Relaxed crystal structures

NaTcAs (P4/nmm), relaxed in r2SCAN+rVV10:
{"group": "P4/nmm", "origin": 2, "cell": {"a": 3.976, "c": 7.17}, "sites": [["Na", "2c", 0.25, 0.25, 0.3547], ["Tc", "2a", 0.75, 0.25, 0], ["As", "2c", 0.25, 0.25, 0.785]]}

NaCrTe (P4/nmm), relaxed in r2SCAN+rVV10:
{"group": "P4/nmm", "origin": 2, "cell": {"a": 4.435, "c": 7.347}, "sites": [["Na", "2c", 0.25, 0.25, 0.3362], ["Cr", "2a", 0.75, 0.25, 0], ["Te", "2c", 0.25, 0.25, 0.7663]]}

NaMnAs (Pnma), relaxed in r2SCAN+rVV10:
{"group": "Pnma", "cell": {"a": 7.294, "b": 4.232, "c": 7.552}, "sites": [["Na", "4c", 0.0131, 0.25, 0.6658], ["Mn", "4c", 0.1356, 0.25, 0.0655], ["As", "4c", 0.2891, 0.25, 0.3822]]}

NaCrAs (Pnma), relaxed in r2SCAN+rVV10:
{"group": "Pnma", "cell": {"a": 7.241, "b": 4.249, "c": 7.617}, "sites": [["Na", "4c", 0.0134, 0.25, 0.6666], ["Cr", "4c", 0.1418, 0.25, 0.0671], ["As", "4c", 0.2921, 0.25, 0.3812]]}

NaVAs (P4/nmm), relaxed in r2SCAN+rVV10:
{"group": "P4/nmm", "origin": 2, "cell": {"a": 3.932, "c": 7.377}, "sites": [["Na", "2c", 0.25, 0.25, 0.3613], ["V", "2a", 0.75, 0.25, 0], ["As", "2c", 0.25, 0.25, 0.7817]]}

NaVSb (Pmma), relaxed in r2SCAN:
{"group": "Pmma", "cell": {"a": 6.201, "b": 6.115, "c": 7.667}, "sites": [["Na", "2e", 0.25, 0, 0.3482], ["Na", "2f", 0.25, 0.5, 0.6449], ["V", "4g", 0, 0.2287, 0], ["Sb", "2e", 0.25, 0, 0.7641], ["Sb", "2f", 0.25, 0.5, 0.2091]]}
